Relaxed surfaces of La3Sn2O (Pnma)

Miller indices refer to the conventional cell with roughly a = 9.5 Å, b = 4.3 Å, c = 18.3 Å. A slab's termination, or an adsorbate's site, needn't be the most stable one. Unless it was free, the lattice is the bulk crystal's, which may come from another functional.

A (001) slab with LaSn2O beyond the crystal's formula (16 La, 6 O and 12 Sn atoms), relaxed in r2SCAN:
34
Lattice="4.3038 0 0 0 9.415 0 0 0 41.8358" pbc="T T F"
Sn 1.076 1.505 9.44
O 3.228 6.135 9.435
La 1.076 5.033 9.776
La 3.228 8.19 10.363
Sn 3.228 2.517 11.048
Sn 1.076 7.018 12.566
La 1.076 1.291 13.259
La 3.228 4.516 13.774
O 1.076 3.439 14.224
Sn 3.228 0.765 15.746
La 1.076 7.746 16.054
La 1.076 3.043 16.671
Sn 3.228 5.476 16.961
O 1.076 8.143 18.447
La 3.228 9.199 18.954
La 1.076 6.01 19.491
Sn 1.076 2.33 20.078
Sn 3.228 7.085 21.758
La 3.228 3.405 22.345
La 1.076 0.216 22.882
O 3.228 1.272 23.388
Sn 1.076 3.939 24.875
La 3.228 6.372 25.165
La 3.228 1.669 25.782
Sn 1.076 8.65 26.089
O 3.228 5.976 27.612
La 1.076 4.899 28.062
La 3.228 8.124 28.577
Sn 3.228 2.397 29.27
Sn 1.076 6.898 30.788
La 1.076 1.225 31.473
La 3.228 4.382 32.06
O 1.076 3.28 32.4
Sn 3.228 7.91 32.396

A (001) slab with La2Sn2O2 beyond the crystal's formula (32 La, 12 O and 22 Sn atoms), relaxed in r2SCAN:
66
Lattice="8.6077 0 0 0 9.415 0 0 0 41.8358" pbc="T T F"
Sn 7.531 3.327 9.501
O 1.072 8.055 9.545
O 5.385 8.055 9.545
La 3.227 9.085 9.937
La 7.531 9.21 9.884
La 0.978 6.018 10.5
La 5.477 6.019 10.499
Sn 1.168 2.304 10.996
Sn 5.288 2.304 10.996
Sn 3.228 7.086 12.584
Sn 7.532 7.197 12.63
La 7.531 3.387 13.238
La 3.228 3.421 13.271
La 1.071 0.214 13.797
La 5.384 0.214 13.797
O 3.228 1.269 14.235
O 7.531 1.273 14.247
Sn 1.072 3.942 15.738
Sn 5.383 3.943 15.739
La 3.227 6.372 16.062
La 7.532 6.37 16.063
La 3.228 1.673 16.683
La 7.531 1.678 16.69
Sn 1.073 8.648 16.963
Sn 5.382 8.646 16.962
O 3.227 5.975 18.443
O 7.532 5.981 18.45
La 1.076 4.917 18.959
La 5.379 4.92 18.958
La 3.228 8.112 19.489
La 7.531 8.11 19.498
Sn 3.237 2.377 20.077
Sn 7.523 2.384 20.085
Sn 1.085 7.031 21.751
Sn 5.371 7.038 21.758
La 1.076 1.305 22.338
La 5.38 1.303 22.347
La 3.229 4.495 22.878
La 7.531 4.498 22.877
O 1.076 3.434 23.386
O 5.38 3.44 23.393
Sn 3.226 0.768 24.873
Sn 7.534 0.767 24.872
La 1.077 7.737 25.146
La 5.38 7.742 25.152
La 1.076 3.044 25.773
La 5.38 3.043 25.774
Sn 3.225 5.472 26.097
Sn 7.536 5.473 26.098
O 1.076 8.142 27.589
O 5.38 8.146 27.601
La 3.223 9.201 28.039
La 7.537 9.201 28.039
La 1.076 6.028 28.598
La 5.38 5.994 28.564
Sn 1.076 2.218 29.206
Sn 5.38 2.329 29.251
Sn 3.32 7.111 30.84
Sn 7.44 7.111 30.839
La 3.13 3.396 31.337
La 7.63 3.396 31.336
La 5.381 0.33 31.899
La 1.077 0.205 31.951
O 3.223 1.36 32.291
O 7.536 1.36 32.29
Sn 1.076 6.088 32.334

A (001) slab (12 La, 4 O and 8 Sn atoms), relaxed in r2SCAN:
24
Lattice="4.3038 0 0 0 9.415 0 0 0 32.2563" pbc="T T F"
La 0.897 1.501 8.413
Sn 3.05 8.293 8.625
O 0.898 3.734 9.23
La 3.05 4.713 9.181
Sn 3.049 0.829 10.847
La 0.898 7.739 11.357
La 0.898 3.038 12.036
Sn 3.049 5.424 12.272
O 0.896 8.158 13.68
La 3.049 9.223 14.245
La 0.897 6.025 14.78
Sn 0.896 2.287 15.274
Sn 3.049 7.128 16.982
La 3.048 3.389 17.476
La 0.896 0.192 18.011
O 3.049 1.257 18.576
Sn 0.896 3.991 19.984
La 3.048 6.377 20.221
La 3.048 1.676 20.899
Sn 0.896 8.586 21.409
O 3.047 5.681 23.026
La 0.895 4.702 23.075
Sn 0.896 1.122 23.631
La 3.048 7.914 23.844

A (001) slab with LaO beyond the crystal's formula (16 La, 6 O and 10 Sn atoms), relaxed in r2SCAN:
32
Lattice="4.3038 0 0 0 9.415 0 0 0 38.8531" pbc="T T F"
O 3.228 6.009 8.112
La 1.076 4.896 8.481
La 3.228 8.013 9.089
Sn 3.228 2.319 9.405
Sn 1.076 6.958 11.124
La 1.076 1.328 11.724
La 3.228 4.482 12.288
O 1.076 3.437 12.757
Sn 3.228 0.764 14.231
La 1.076 7.756 14.563
La 1.076 3.03 15.186
Sn 3.228 5.477 15.459
O 1.076 8.144 16.95
La 3.228 9.204 17.459
La 1.076 6.011 17.997
Sn 1.076 2.328 18.591
Sn 3.228 7.087 20.262
La 3.228 3.404 20.856
La 1.076 0.211 21.394
O 3.228 1.271 21.903
Sn 1.076 3.938 23.394
La 3.228 6.385 23.667
La 3.228 1.659 24.291
Sn 1.076 8.651 24.622
O 3.228 5.978 26.096
La 1.076 4.933 26.565
La 3.228 8.087 27.129
Sn 3.228 2.457 27.729
Sn 1.076 7.096 29.448
La 1.076 1.402 29.764
La 3.228 4.519 30.372
O 1.076 3.406 30.741

A (001) slab with O2 beyond the crystal's formula (30 La, 12 O and 20 Sn atoms), relaxed in r2SCAN:
62
Lattice="4.3038 0 0 0 18.8299 0 0 0 39.0967" pbc="T T F"
La 1.076 10.73 7.964
O 3.228 10.802 8.492
Sn 1.076 3.866 9.608
Sn 1.076 13.538 9.843
O 3.228 18.157 9.926
La 3.228 6.314 9.973
La 3.228 16.016 10.2
La 3.228 1.43 10.391
Sn 1.076 8.693 10.721
La 3.228 11.177 10.878
O 3.228 5.964 12.284
O 3.228 15.681 12.521
La 1.076 4.824 12.8
Sn 1.076 1.012 12.964
La 1.076 14.263 13.117
La 3.228 8.057 13.367
La 3.228 17.472 13.943
Sn 3.228 2.435 14.187
Sn 3.228 11.809 14.165
Sn 1.076 6.875 15.633
Sn 1.076 16.228 15.955
La 1.076 10.6 16.362
La 1.076 1.167 16.528
La 3.228 4.428 16.965
La 3.228 13.757 16.996
O 1.076 3.328 17.427
O 1.076 12.695 17.464
Sn 3.228 10.034 18.858
Sn 3.228 0.638 19.002
La 1.076 7.598 19.166
La 1.076 17.032 19.297
La 1.076 12.289 19.842
La 1.076 2.922 19.891
Sn 3.228 5.342 20.142
Sn 3.228 14.743 20.199
O 1.076 7.969 21.555
O 1.076 17.474 21.752
La 3.228 9.036 22.043
La 3.228 18.569 22.195
La 1.076 15.301 22.636
La 1.076 5.888 22.668
Sn 1.076 11.471 23.162
Sn 1.076 2.21 23.445
Sn 3.228 7.085 24.887
Sn 3.228 16.553 24.978
La 3.228 12.75 25.132
La 3.228 3.377 25.721
La 1.076 9.543 25.965
Sn 1.076 15.106 26.179
La 1.076 0.142 26.305
O 3.228 10.973 26.566
O 3.228 1.278 26.81
La 3.228 6.483 28.203
Sn 1.076 4.001 28.363
La 3.228 15.554 28.743
La 3.228 11.319 28.884
La 3.228 1.63 29.122
Sn 1.076 8.84 29.242
O 3.228 13.453 29.211
Sn 1.076 18.008 29.489
O 3.228 6.105 30.587
La 1.076 6.036 31.119
